Relaxed surfaces of GdOH (F-43m)

Miller indices refer to the conventional cell with roughly a = 5.4 Å. A slab's termination, or an adsorbate's site, needn't be the most stable one. Unless it was free, the lattice is the bulk crystal's, which may come from another functional.

A (111) slab (16 Gd, 16 H and 16 O atoms), relaxed in r2SCAN with the first 24 atoms held:
48
Lattice="6.5729 0 0 0 7.5897 0 0 0 26.2247" pbc="T T F"
H 0 0 10.788
H 3.286 1.897 10.788
H 0 3.795 10.788
H 3.286 5.692 10.788
Gd 4.382 0 11.563
Gd 1.095 1.897 11.563
Gd 4.382 3.795 11.563
Gd 1.095 5.692 11.563
O 2.191 0 12.338
O 5.477 1.897 12.338
O 2.191 3.795 12.338
O 5.477 5.692 12.338
H 4.382 0 13.887
H 1.095 1.897 13.887
H 4.382 3.795 13.887
H 1.095 5.692 13.887
Gd 2.191 0 14.662
Gd 5.477 1.897 14.662
Gd 2.191 3.795 14.662
Gd 5.477 5.692 14.662
O 0 0 15.436
O 3.286 1.897 15.436
O 0 3.795 15.436
O 3.286 5.692 15.436
H 2.192 0 7.474
H 5.478 1.897 7.474
H 2.192 3.795 7.474
H 5.478 5.692 7.474
Gd 0.001 0 8.534
Gd 3.288 1.897 8.534
Gd 0.001 3.795 8.534
Gd 3.288 5.692 8.534
O 4.382 0 9.168
O 1.096 1.897 9.168
O 4.382 3.795 9.168
O 1.096 5.692 9.168
H 2.19 0 16.869
H 5.476 1.897 16.869
H 2.19 3.795 16.869
H 5.476 5.692 16.869
Gd 0 0 17.802
Gd 3.286 1.897 17.802
Gd 0 3.795 17.802
Gd 3.286 5.692 17.802
O 4.381 0 18.379
O 1.095 1.897 18.379
O 4.381 3.795 18.379
O 1.095 5.692 18.379

A (110) slab (12 Gd, 12 H and 12 O atoms), relaxed in r2SCAN:
36
Lattice="6.5729 0 0 2.191 6.197 0 0 0 24.8671" pbc="T T F"
H 1.064 0.754 7.446
H 5.446 3.852 7.446
Gd 3.324 0.026 7.852
O 3.158 2.232 7.885
Gd 1.133 3.125 7.852
O 7.539 5.331 7.885
Gd 0.004 0.002 9.518
Gd 4.386 3.101 9.518
H 4.398 0.786 9.607
O 6.596 2.34 9.586
H 2.207 3.884 9.607
O 4.405 5.438 9.586
Gd 3.311 0.018 11.52
H 1.122 0.794 11.486
O 3.314 2.343 11.474
Gd 1.12 3.116 11.52
H 5.504 3.892 11.486
O 7.696 5.442 11.474
Gd 0.025 0.018 13.347
Gd 4.407 3.116 13.347
H 4.409 0.794 13.381
O 6.601 2.343 13.393
H 2.218 3.892 13.381
O 4.41 5.442 13.393
Gd 3.29 0.002 15.349
H 1.111 0.786 15.26
O 3.309 2.34 15.281
Gd 1.099 3.101 15.349
H 5.493 3.884 15.26
O 7.691 5.438 15.281
Gd 0.038 0.026 17.015
O 6.444 2.232 16.982
Gd 4.419 3.125 17.015
O 4.253 5.331 16.982
H 4.351 0.754 17.422
H 2.16 3.852 17.422

A (331) slab (36 Gd, 36 H and 36 O atoms), relaxed in r2SCAN with the first 36 atoms held:
108
Lattice="7.5897 0 0 0 16.5414 0 0 0 25.8453" pbc="T T F"
H 0 4.353 11.384
H 3.795 4.353 11.384
H 1.897 12.624 11.384
H 5.692 12.624 11.384
Gd 1.897 5.659 11.691
Gd 5.692 5.659 11.691
Gd 0 13.93 11.691
Gd 3.795 13.93 11.691
O 0 6.965 11.999
O 3.795 6.965 11.999
O 1.897 15.235 11.999
O 5.692 15.235 11.999
H 1.897 1.306 12.615
H 5.692 1.306 12.615
H 0 9.577 12.615
H 3.795 9.577 12.615
Gd 0 2.612 12.923
Gd 3.795 2.612 12.923
Gd 1.897 10.882 12.923
Gd 5.692 10.882 12.923
O 1.897 3.918 13.23
O 5.692 3.918 13.23
O 0 12.188 13.23
O 3.795 12.188 13.23
H 1.897 6.529 13.846
H 5.692 6.529 13.846
H 0 14.8 13.846
H 3.795 14.8 13.846
Gd 0 7.835 14.154
Gd 3.795 7.835 14.154
Gd 1.897 16.106 14.154
Gd 5.692 16.106 14.154
O 0 0.871 14.462
O 3.795 0.871 14.462
O 1.897 9.141 14.462
O 5.692 9.141 14.462
H 0 4.995 7.428
H 3.795 4.995 7.428
H 1.897 13.266 7.428
H 5.692 13.266 7.428
Gd 1.897 6.463 8.134
Gd 5.692 6.463 8.134
Gd 0 14.734 8.134
Gd 3.795 14.734 8.134
O 0 7.54 8.415
O 3.795 7.54 8.415
O 1.897 15.811 8.415
O 5.692 15.811 8.415
H 1.897 2.239 8.711
H 5.692 2.239 8.711
H 0 10.51 8.711
H 3.795 10.51 8.711
Gd 0 3.473 9.304
Gd 3.795 3.473 9.304
Gd 1.897 11.744 9.304
Gd 5.692 11.744 9.304
O 1.897 4.771 9.545
O 5.692 4.771 9.545
O 0 13.041 9.545
O 3.795 13.041 9.545
H 1.897 7.363 10.123
H 5.692 7.363 10.123
H 0 15.634 10.123
H 3.795 15.634 10.123
Gd 1.897 0.406 10.402
Gd 5.692 0.406 10.402
Gd 0 8.677 10.402
Gd 3.795 8.677 10.402
O 0 1.728 10.68
O 3.795 1.728 10.68
O 1.897 9.998 10.68
O 5.692 9.998 10.68
H 0 3.53 15.006
H 3.795 3.53 15.006
H 1.897 11.801 15.006
H 5.692 11.801 15.006
Gd 1.897 4.743 15.507
Gd 5.692 4.743 15.507
Gd 0 13.014 15.507
Gd 3.795 13.014 15.507
O 0 6.124 15.721
O 3.795 6.124 15.721
O 1.897 14.395 15.721
O 5.692 14.395 15.721
H 1.897 0.378 16.245
H 5.692 0.378 16.245
H 0 8.648 16.245
H 3.795 8.648 16.245
Gd 0 1.752 16.593
Gd 3.795 1.752 16.593
Gd 1.897 10.022 16.593
Gd 5.692 10.022 16.593
O 1.897 2.923 16.727
O 5.692 2.923 16.727
O 0 11.193 16.727
O 3.795 11.193 16.727
Gd 0 7.112 17.721
Gd 3.795 7.112 17.721
Gd 1.897 15.383 17.721
Gd 5.692 15.383 17.721
H 1.897 5.634 17.754
H 5.692 5.634 17.754
H 0 13.905 17.754
H 3.795 13.905 17.754
O 1.897 8.264 18.003
O 5.692 8.264 18.003
O 0 16.534 18.003
O 3.795 16.534 18.003

A (211) slab (20 Gd, 20 H and 20 O atoms), relaxed in r2SCAN with the first 18 atoms held:
60
Lattice="7.5897 0 0 3.7948 9.2954 0 0 0 26.3348" pbc="T T F"
O 1.897 0.775 12.072
O 5.692 0.775 12.072
Gd 1.897 3.098 12.072
Gd 5.692 3.098 12.072
H 5.692 5.422 12.072
H 9.487 5.422 12.072
O 3.795 3.873 13.167
O 7.59 3.873 13.167
Gd 3.795 6.197 13.167
Gd 7.59 6.197 13.167
H 3.795 8.521 13.167
H 7.59 8.521 13.167
Gd 1.897 0 14.263
Gd 5.692 0 14.263
H 1.897 2.324 14.263
H 5.692 2.324 14.263
O 5.692 6.972 14.263
O 9.487 6.972 14.263
H 1.898 2.597 7.395
O 5.692 7.295 7.824
Gd 1.898 0.063 7.879
H 3.645 5.395 8.635
H 7.737 5.395 8.636
O 3.627 0.933 8.88
O 7.759 0.932 8.88
Gd 3.705 3.099 8.921
Gd 7.68 3.098 8.921
Gd 5.692 6.243 9.64
O 5.692 3.779 9.708
H 9.488 8.443 9.834
O 1.897 3.855 9.948
H 5.692 8.556 9.924
Gd 9.487 6.213 9.975
Gd 7.61 9.27 10.93
Gd 11.364 9.269 10.93
H 3.802 2.395 10.975
H 7.582 2.395 10.975
O 3.791 6.95 10.954
O 7.593 6.95 10.954
H 3.702 5.391 15.34
H 7.682 5.391 15.34
O 3.789 0.748 15.381
O 7.596 0.748 15.381
Gd 3.846 3.13 15.36
Gd 7.539 3.13 15.361
O 5.692 3.978 16.2
Gd 5.692 6.175 16.39
H 5.692 8.585 16.402
O 1.898 3.78 16.51
Gd 9.487 6.183 16.615
H 9.487 8.794 16.822
O 3.835 7.078 17.332
O 7.549 7.078 17.332
Gd 3.95 9.238 17.446
Gd 7.434 9.238 17.446
H 3.863 2.3 17.747
H 7.523 2.302 17.745
Gd 1.898 2.962 18.456
O 1.897 0.747 18.572
H 9.489 5.135 18.856
